Relaxed structures from a DFT study of the etch step HF(g) → F (on 1 Mo) + H (on 2 Mo) (HF splitting its H-F bond, starting over Mo and S) on monolayer MoS2, with one top S in 16 missing

They can include metastable forms, forms that only their symmetry keeps from distorting, and reference structures, such as a clean host or a free molecule. Many lattices were held, and may come from another functional. Learned potentials proposed many of the starting structures, and made any amorphous part.

A slab (1 F, 1 H, 16 Mo and 31 S atoms), relaxed in r2SCAN+rVV10 with the first atom held:
49
Lattice="12.6927 0 0 -6.3464 10.9922 0 0 0 17.5" pbc="T T F"
S 1.587 0.916 6.052
S 6.33 9.177 6.008
S 4.748 0.935 6.101
S 7.914 0.935 6.101
S 11.074 0.916 6.052
S -0.016 3.678 6.078
S 3.167 3.675 6.091
S 6.33 3.677 6.101
S 9.494 3.676 6.09
S -1.605 6.431 6.077
S 1.573 6.431 6.078
S 4.766 6.424 6.052
S 7.894 6.424 6.052
S -3.196 9.199 6.051
S -0.016 9.188 6.091
S 3.163 9.199 6.051
Mo -0.016 1.815 7.609
Mo 3.151 1.838 7.645
Mo 9.51 1.838 7.645
Mo -1.607 4.595 7.633
Mo 1.575 4.594 7.633
Mo 4.751 4.607 7.645
Mo 7.91 4.607 7.645
Mo -3.218 7.362 7.608
Mo -0.016 7.351 7.633
Mo 3.186 7.361 7.608
Mo 6.331 7.394 7.571
Mo -4.819 10.068 7.572
Mo -1.615 10.094 7.645
Mo 1.583 10.094 7.644
Mo 4.787 10.068 7.571
Mo 6.331 1.849 7.66
S 1.528 0.864 9.164
S 4.733 0.927 9.209
S 7.928 0.926 9.209
S 11.134 0.863 9.164
S -0.016 3.658 9.173
S 3.153 3.683 9.197
S 6.331 3.693 9.209
S 9.508 3.683 9.197
S -1.622 6.441 9.173
S 1.59 6.44 9.173
S 4.783 6.501 9.163
S 7.88 6.501 9.164
S -3.27 9.174 9.163
S -0.016 9.173 9.197
S 3.239 9.174 9.163
H 6.34 9.185 10.06
F 6.333 9.182 10.994

A slab (1 F, 1 H, 16 Mo and 31 S atoms), relaxed in r2SCAN+rVV10 with the first atom held:
49
Lattice="12.6927 0 0 -6.3464 10.9922 0 0 0 17.5" pbc="T T F"
S 1.587 0.916 6.052
S 3.134 9.205 5.95
S 11.098 0.937 6.003
S 4.757 0.96 6.005
S 7.929 0.961 6.004
S -0.029 3.671 6.017
S 3.156 3.694 5.994
S 6.344 3.707 6.005
S 9.501 3.7 6.015
S 1.536 6.428 5.974
S 4.741 6.425 5.954
S -1.635 6.452 6.016
S 7.906 6.463 6.007
S -0.022 9.197 5.993
S -3.212 9.226 6.051
S 6.371 9.219 6.07
Mo 1.564 4.608 7.548
Mo 4.74 4.62 7.548
Mo -0.026 7.362 7.547
Mo 3.14 7.355 7.502
Mo 6.24 7.358 7.517
Mo 4.69 10.037 7.512
Mo 1.572 10.106 7.546
Mo -0.006 1.844 7.587
Mo 3.177 1.883 7.568
Mo 6.343 1.875 7.559
Mo 9.515 1.86 7.564
Mo -1.611 4.611 7.569
Mo 7.916 4.63 7.566
Mo -3.204 7.384 7.588
Mo -1.579 10.121 7.567
Mo -4.732 10.135 7.681
H 5.489 8.718 8.485
S 7.928 0.946 9.111
S 11.104 0.866 9.095
S 1.619 1.016 9.149
S 4.769 0.966 9.122
S -0.018 3.697 9.12
S 3.161 3.721 9.109
S 6.331 3.711 9.112
S 9.5 3.698 9.125
S -1.606 6.448 9.12
S 1.57 6.448 9.085
S 4.706 6.462 9.096
S 7.851 6.503 9.097
S -3.106 9.205 9.15
S 0.005 9.189 9.107
S 3.15 9.159 9.094
F 6.93 9.531 9.323

A slab (1 F, 1 H, 16 Mo and 31 S atoms), relaxed in r2SCAN+rVV10 with the first atom held:
49
Lattice="12.6927 0 0 -6.3464 10.9922 0 0 0 17.5" pbc="T T F"
S 1.587 0.916 6.052
S 6.331 9.176 6.009
S 4.748 0.934 6.1
S 7.914 0.934 6.101
S 11.074 0.916 6.052
S -0.017 3.677 6.078
S 3.167 3.675 6.09
S 6.33 3.675 6.1
S 9.494 3.675 6.09
S -1.605 6.429 6.078
S 1.572 6.43 6.077
S 4.766 6.423 6.052
S 7.894 6.424 6.051
S -3.196 9.198 6.051
S -0.016 9.187 6.091
S 3.164 9.198 6.052
Mo -0.016 1.815 7.608
Mo 3.152 1.838 7.644
Mo 9.509 1.838 7.645
Mo -1.608 4.593 7.634
Mo 1.575 4.593 7.632
Mo 4.75 4.606 7.644
Mo 7.91 4.607 7.643
Mo -0.016 7.35 7.634
Mo -3.218 7.361 7.608
Mo 3.186 7.36 7.608
Mo 6.33 7.393 7.571
Mo -4.818 10.068 7.571
Mo -1.615 10.093 7.644
Mo 1.583 10.092 7.645
Mo 4.786 10.068 7.572
Mo 6.331 1.848 7.66
S 1.528 0.863 9.163
S 4.733 0.926 9.208
S 7.928 0.926 9.209
S 11.134 0.862 9.164
S -0.015 3.658 9.173
S 3.153 3.683 9.197
S 6.331 3.692 9.208
S 9.506 3.683 9.197
S -1.623 6.44 9.173
S 1.591 6.439 9.173
S 4.782 6.5 9.163
S 7.878 6.499 9.163
S -3.27 9.173 9.163
S -0.016 9.172 9.197
S 3.239 9.173 9.164
H 6.334 9.175 10.009
F 6.298 9.163 10.943

A slab (1 F, 1 H, 16 Mo and 31 S atoms), relaxed in r2SCAN+rVV10 with the first atom held:
49
Lattice="12.6927 0 0 -6.3464 10.9922 0 0 0 17.5" pbc="T T F"
S 1.587 0.916 6.052
S -3.101 9.049 6.045
S -0.014 3.59 6.144
S 3.177 3.622 6.124
S -1.588 6.321 6.14
S 1.589 6.336 6.133
S 0.032 9.073 6.122
S 6.349 9.09 6.141
S 11.089 0.802 6.172
S 4.783 0.856 6.179
S 7.958 0.853 6.166
S 6.368 3.61 6.168
S 9.51 3.587 6.184
S 4.788 6.347 6.161
S 7.888 6.346 6.171
S 3.192 9.104 6.158
Mo -4.68 10.037 7.494
Mo 0.005 1.74 7.68
Mo 9.533 1.744 7.74
Mo 3.125 1.799 7.663
Mo 6.398 1.789 7.719
Mo -1.583 4.507 7.712
Mo 1.585 4.51 7.691
Mo 4.756 4.501 7.711
Mo 7.926 4.53 7.74
Mo 0.005 7.249 7.689
Mo -3.179 7.268 7.673
Mo 3.17 7.252 7.697
Mo 6.32 7.302 7.731
Mo -1.573 9.94 7.662
Mo 1.581 10.002 7.709
Mo 4.777 9.958 7.732
S 4.737 0.83 9.121
F 5.95 8.871 9.146
S 1.555 0.742 9.187
S 0.005 3.572 9.245
S 1.582 6.335 9.248
S -1.597 6.352 9.242
S -3.267 9.102 9.189
S 7.949 0.833 9.284
S 11.151 0.805 9.274
S 3.148 3.592 9.255
S 6.347 3.611 9.285
S 9.532 3.6 9.28
S 4.749 6.338 9.258
S 7.929 6.406 9.272
S -0.009 9.062 9.252
S 3.162 9.075 9.258
H 4.731 0.832 10.477

A slab (1 F, 1 H, 16 Mo and 31 S atoms), relaxed in r2SCAN+rVV10 with the first atom held:
49
Lattice="12.6927 0 0 -6.3464 10.9922 0 0 0 17.5" pbc="T T F"
S 1.587 0.916 6.052
S 7.9 0.984 6.031
S 11.054 1.028 5.977
S 0 3.723 6.019
S 9.492 3.734 6.036
S -1.602 6.465 6.024
S 1.589 6.455 6.02
S -3.209 9.225 6.043
S -0.031 9.213 6.012
S 3.129 9.198 5.96
S 4.739 0.971 6.055
S 3.177 3.703 6.062
S 6.332 3.721 6.064
S 4.8 6.459 6.062
S 7.901 6.46 6.051
S 6.314 9.196 6.054
Mo 4.698 10.175 7.442
Mo -0.018 1.884 7.558
Mo 3.153 1.864 7.618
Mo 6.329 1.885 7.609
Mo 9.497 1.909 7.589
Mo -1.596 4.633 7.581
Mo 1.578 4.635 7.589
Mo 4.759 4.636 7.626
Mo 7.926 4.632 7.617
Mo -3.186 7.377 7.589
Mo -0.005 7.381 7.571
Mo 3.179 7.376 7.567
Mo 6.374 7.39 7.628
Mo -4.8 10.077 7.609
Mo -1.597 10.121 7.594
Mo 1.564 10.128 7.551
F 6.666 9 9.004
S 11.128 0.93 9.079
S 7.921 0.95 9.137
S -0.01 3.708 9.126
S -1.585 6.466 9.133
S 1.585 6.477 9.129
S -3.183 9.204 9.145
S 0.007 9.204 9.13
S 3.209 9.23 9.061
S 1.538 0.931 9.155
S 4.746 0.953 9.162
S 3.151 3.714 9.161
S 6.34 3.711 9.177
S 9.526 3.717 9.157
S 4.754 6.504 9.16
S 7.943 6.461 9.168
H 11.094 1.414 10.371
